Relaxed structures: amorphous Al70Si25B5 oxide

A learned potential made each cell by melting and quenching, and DFT then relaxed it at 0 K.

A cell of the glass, with its volume free (Al26B2O60Si9), relaxed in r2SCAN+rVV10:
97
Lattice="10.2637 0 0 0 10.2637 0 0 0 10.2637" pbc="T T T"
O 9.961 3.77 0.03
Si 2.611 10.229 0.233
O 3.924 9.196 0.312
O 1.175 9.447 0.408
Al 3.721 7.36 0.558
Al 5.41 10.151 0.557
O 6.971 9.372 0.743
O 0.396 1.672 0.825
Al 0.578 7.587 0.841
O 7.573 3.305 0.996
O 3.396 5.233 1.022
O 3.135 1.07 1.284
Al 10.016 10.246 1.34
Al 9.214 2.572 1.431
O 2.204 7.531 1.534
O 9.434 8.504 1.478
O 9.936 6.15 1.579
O 8.561 0.988 1.941
O 5.584 0.54 2.215
O 7.215 5.967 2.231
O 4.571 7.69 2.287
Al 8.605 7.222 2.383
Si 3.335 4.613 2.537
Al 7.594 4.255 2.55
Al 7.29 10.241 2.613
O 9.311 3.796 2.732
Al 4.019 1.209 2.826
O 0.527 0.013 2.921
O 3.927 3.078 2.852
Al 0.158 5.147 2.94
O 1.799 4.614 3.031
Al 2.998 8.219 3.003
Al 5.758 6.663 3.053
O 7.388 8.412 3.063
O 4.576 5.289 3.419
O 3.023 10.005 3.562
O 6.746 3.453 3.731
O 9.435 6.408 3.925
Si 1.504 0.314 4.101
O 2.237 7.256 4.146
Al 5.147 3.449 4.233
O 1.758 1.963 4.347
O 7.635 0.186 4.44
O 4.775 1.604 4.584
O 6.334 6.872 4.721
Al 7.128 8.626 4.812
B 8.869 6.562 5.178
Si 1.628 3.246 5.344
O 0.177 3.928 5.298
O 5.563 9.241 5.282
O 1.028 9.859 5.433
O 2.578 4.617 5.536
Al 2.337 6.471 5.617
O 8.694 7.907 5.601
Si 5.019 0.403 5.701
Al 7.977 1.148 5.864
O 5.114 4.256 5.862
O 8.432 5.494 5.876
Al 5.488 6.027 5.971
O 8.353 2.789 6.184
Al 10.16 8.867 6.283
Si 9.2 4.118 6.378
O 3.885 6.735 6.414
O 3.72 0.204 6.581
O 0.993 7.091 6.586
O 6.278 1.101 6.707
O 8.953 0.037 6.803
O 2.265 2.669 6.761
Al 3.696 3.909 6.91
Al 2.994 1.32 7.64
O 6.017 6.444 7.576
O 9.764 4.556 7.804
O 4.428 2.482 7.862
O 0.454 9.064 7.983
Si 5.879 1.785 8.192
Al 4.229 6.655 8.201
O 3.647 4.962 8.304
Al 1.254 7.549 8.281
Al 9.785 0.231 8.358
O 0.209 1.813 8.476
O 7.059 2.824 8.615
O 2.505 0.567 9.04
O 2.838 7.408 9.019
Al 6.741 6.756 9.122
O 7.827 8.078 9.21
O 5.633 0.712 9.318
Al 9.569 5.233 9.389
O 0.274 6.723 9.496
O 7.684 5.267 9.565
O 2.231 3.191 9.696
Si 0.758 2.595 9.766
O 5.142 6.87 9.833
O 8.878 10.153 9.816
Si 6.866 3.82 9.894
Al 3.635 4.176 9.882
B 7.915 9.172 10.013
O 5.32 3.884 10.187

A cell of the glass, with its volume free (Al26B2O60Si9), relaxed in r2SCAN+rVV10:
97
Lattice="10.3195 0 0 0 10.3195 0 0 0 10.3195" pbc="T T T"
O 7.676 4.451 0.484
O 0.814 5.52 0.644
Al 0.283 9.626 0.586
O 9.537 8.04 0.699
B 6.661 5.384 0.844
O 1.304 0.86 0.966
O 9.347 2.325 1.029
O 3.2 9.013 1.149
O 3.932 1.295 1.251
Al 4.926 9.86 1.342
O 3.395 6.063 1.647
Si 8.451 3.451 1.709
Si 2.406 1.523 1.913
O 2.264 3.094 2.076
O 4.828 3.938 2.247
O 6.649 5.876 2.162
O 5.21 8.308 2.237
O 6.12 0.573 2.259
Al 3.57 7.706 2.328
Al 5.519 2.292 2.361
Al 0.441 5.426 2.409
O 7.616 8.837 2.42
O 10.163 9.74 2.377
O 7.175 2.885 2.48
O 9.309 4.527 2.518
Al 9.317 8.069 2.488
Al 3.129 4.492 2.738
O 0.467 7.12 2.964
Al 6.584 7.508 3.119
O 2.443 0.656 3.289
Si 7.099 10.111 3.333
Al 5.627 5.081 3.497
O 1.546 4.83 3.68
Si 10.051 0.033 3.913
O 8.341 7.155 3.858
O 2.992 7.721 3.924
O 8.442 0.343 3.979
O 4.714 1.923 4.018
O 3.968 4.827 4.343
O 5.539 6.704 4.298
Si 3.256 1.238 4.548
O 0.161 1.486 4.51
O 6.168 9.639 4.547
Al 1.277 7.674 4.582
O 6.264 3.945 4.757
O 0.332 9.151 4.774
O 8.412 4.799 5.028
O 2.731 2.655 5.123
B 7.595 3.739 5.106
Al 4.577 3.361 5.158
Al 1.508 3.907 5.227
Si 8.716 6.357 5.247
Al 4.037 7.083 5.399
O 8.034 2.499 5.454
O 0.022 6.475 5.588
O 3.569 0.195 5.652
Si 9.596 2.095 5.794
Al 5.192 9.992 5.957
O 0.103 3.419 6.096
O 2.304 7.311 6.092
O 7.853 6.893 6.457
O 4.753 8.398 6.456
O 2.219 4.724 6.651
O 4.697 3.292 6.892
Al 1.254 6.211 6.885
O 9.581 0.962 6.951
O 4.597 6.043 7.047
O 5.845 0.659 7.284
Al 3.74 4.62 7.57
Al 5.953 2.456 7.939
Al 5.03 7.499 7.906
Al 8.135 7.493 8.032
O 9.307 8.783 8.027
O 7.31 3.532 8.102
Si 9.21 0.061 8.248
O 6.56 8.214 8.41
O 0.939 6.069 8.555
Al 6.352 9.995 8.735
O 7.824 0.503 8.913
Al 8.437 4.398 9.065
O 8.758 6.203 9.081
O 2.946 10.313 9.101
O 10.05 3.643 9.233
O 3.197 4.879 9.245
O 4.929 2.347 9.314
O 3.822 7.58 9.319
O 10.234 0.422 9.477
Al 1.359 4.484 9.484
O 1.955 2.68 9.624
Al 3.443 1.604 9.662
Si 2.889 8.899 9.831
Al 0.07 6.89 9.913
O 1.33 8.398 9.951
O 5.316 9.835 10.039
Al 0.278 2.085 10.121
O 5.761 5.78 10.245
Al 4.036 5.98 10.298

A cell of the glass, with its volume free (Al27BO62Si10), relaxed in r2SCAN+rVV10:
100
Lattice="10.6279 0 0 0 10.6279 0 0 0 10.6279" pbc="T T T"
O 5.266 0.729 0.429
O 9.406 2.799 0.525
O 2.636 6.917 0.465
Al 2.385 8.735 0.531
Si 3.681 0.979 0.778
O 5.258 3.597 0.928
O 2.921 10.227 1.062
Si 1.374 3.984 1.524
Al 9.934 1.65 1.634
O 0.619 5.35 1.93
O 1.301 8.417 1.904
O 0.869 2.46 1.986
Al 1.704 6.693 2.03
O 10.202 10.579 2.149
O 3.68 1.711 2.217
O 2.785 3.97 2.352
O 6.854 6.883 2.363
O 8.445 1.476 2.581
Al 4.591 3.294 2.589
O 7.718 4.317 2.573
Al 0.848 9.739 2.985
Si 6.814 5.504 3.148
O 6.742 10.141 3.137
Al 8.593 10.413 3.149
Al 2.165 2.231 3.306
O 5.156 5.018 3.267
Al 6.838 8.349 3.339
O 8.644 8.6 3.332
Al 7.712 2.803 3.375
O 6.018 2.338 3.498
O 2.602 6.767 3.571
O 1.819 0.423 3.767
O 5.152 7.958 3.937
Al 4.293 6.375 4.026
Al 5.862 0.689 4.139
O 0.466 8.618 4.349
O 3.617 2.557 4.376
O 0.955 3.028 4.444
O 7.157 5.681 4.737
O 8.818 2.606 4.835
O 4.543 10.428 4.852
O 9.205 10.505 4.946
Al 1.794 7.64 4.952
Al 9.378 8.69 4.958
Al 2.858 0.085 5.126
Si 10.321 3.084 5.353
Al 4.473 8.57 5.478
O 6.853 0.619 5.631
O 7.379 8.388 5.591
O 2.733 9 5.574
O 4.12 6.692 5.761
Si 3.699 2.859 5.947
O 9.481 7.118 5.892
Al 7.792 6.67 5.964
Al 8.504 1.162 6.106
O 1.494 6.497 6.233
O 3.081 4.254 6.29
O 10.001 4.367 6.277
O 2.568 1.463 6.365
O 10.465 1.786 6.519
O 5.078 2.556 6.637
Al 6.771 9.786 6.6
Al 3.04 5.852 6.977
O 5.308 8.903 7.018
Al 0.075 6.965 7.149
O 7.778 2.537 7.255
Si 1.24 1.601 7.386
Al 8.671 4.049 7.387
O 0.204 8.691 7.382
O 7.795 5.65 7.491
O 8.21 10.211 7.57
Al 6.095 2.368 8.065
O 3.278 7.276 8.143
O 1.246 0.279 8.257
O 1.497 2.918 8.254
O 5.854 0.662 8.445
Al 4.801 8.011 8.477
O 2.569 5.05 8.693
O 0.431 6.231 8.736
O 8.318 7.847 8.75
Si 0.58 9.507 8.691
O 9.581 3.959 8.866
O 5.918 6.772 8.889
Al 0.658 4.43 8.951
Si 7.468 6.452 8.995
Si 8.417 9.46 9.025
O 4.735 3.356 9.18
Al 2.121 6.727 9.369
Al 2.939 3.363 9.455
O 1.585 8.624 9.607
O 9.883 9.845 9.583
O 6.879 3.106 9.736
O 4.705 9.208 9.717
Si 5.751 10.446 9.822
O 7.276 9.875 10.088
O 7.959 5.55 10.197
O 2.949 1.815 10.265
B 5.602 3.392 10.294
Al 8.438 3.855 10.278
O 1.494 4.019 10.528

A cell of the glass, with its volume free (Al26B2O60Si9), relaxed in r2SCAN+rVV10:
97
Lattice="10.2675 0 0 0 10.2675 0 0 0 10.2675" pbc="T T T"
O 1.139 6.306 0.128
O 5.727 6.835 0.093
O 8.548 5.497 0.3
Si 6.949 5.645 0.27
O 4.174 1.726 0.38
O 6.372 10.087 0.407
Al 5.402 8.574 0.452
Si 0.141 0.595 0.713
O 6.185 4.192 0.673
Al 10.177 5.479 1.007
Al 7.459 2.987 1.225
O 3.297 3.877 1.157
O 0.441 9.363 1.161
O 1.189 1.679 1.267
Al 2.845 2.132 1.487
O 8.072 8.342 1.499
Al 7.654 10.023 1.597
O 8.995 0.951 1.667
O 6.865 6.143 2.143
O 5.003 8.374 2.148
O 6.496 1.937 2.269
O 8.769 3.469 2.316
O 0.934 4.651 2.264
O 3.584 6.438 2.334
Al 2.655 4.916 2.448
O 9.466 6.212 2.53
O 2.717 9.962 2.513
Si 8.163 7.136 2.564
Al 5.297 6.675 2.746
Al 3.282 8.239 2.771
Al 1.024 9.422 2.765
O 3.283 2.089 3.145
B 6.244 1.11 3.312
Al 9.297 1.998 3.266
O 1.588 7.84 3.301
O 7.068 10.202 3.305
Al 9.899 4.669 3.588
O 10.262 0.157 3.855
Al 3.565 0.499 3.955
O 7.993 7.672 4.049
O 3.061 4.545 4.132
O 5.261 1.171 4.246
O 0.084 3.003 4.326
O 5.464 4.02 4.366
O 3.766 9.02 4.408
O 5.186 6.772 4.511
Al 3.916 2.971 4.562
O 8.083 2.133 4.736
Al 7.456 9.15 4.707
O 8.311 4.771 4.815
Al 7.012 3.588 5.025
O 0.308 5.936 4.95
Al 1.463 7.238 4.98
Al 4.224 5.338 5.302
O 2.952 1.371 5.442
Si 4.446 8 5.473
Si 10.176 9.935 5.472
O 3.099 6.865 5.598
O 6.026 8.85 5.624
O 0.882 8.717 5.706
O 8.629 9.764 5.815
Al 9.522 2.526 5.905
Al 9.26 5.58 6.046
O 0.472 1.042 6.253
O 3.925 3.615 6.308
Si 2.069 1.35 6.813
O 6.506 3.382 6.793
O 10.004 4.104 6.773
O 5.138 5.618 6.906
O 4.245 8.579 7.046
O 8.442 6.562 7.188
Al 5.943 9.152 7.345
O 8.656 2.075 7.446
O 1.802 2.779 7.537
Si 5.018 3.941 7.471
O 2.638 0.324 7.867
Al 6.976 2.101 8.024
Si 0.888 4.049 7.958
O 1.597 5.484 7.957
B 7.383 6.597 7.981
O 6.259 0.421 8.053
O 6.496 7.678 8.108
Al 3.004 8.927 8.347
O 1.41 8.175 8.444
Al 5.009 6.327 8.621
O 5.298 2.546 8.673
O 6.895 5.533 8.777
O 4.38 4.635 8.909
Si 1.821 6.732 9.019
O 3.448 7.062 9.041
Al 9.34 2.283 9.062
O 0.114 3.675 9.331
O 10.036 0.774 9.459
Al 5.155 0.73 9.553
O 4.312 9.391 9.554
O 7.733 2.405 9.798
Al 4.605 3.482 10.249
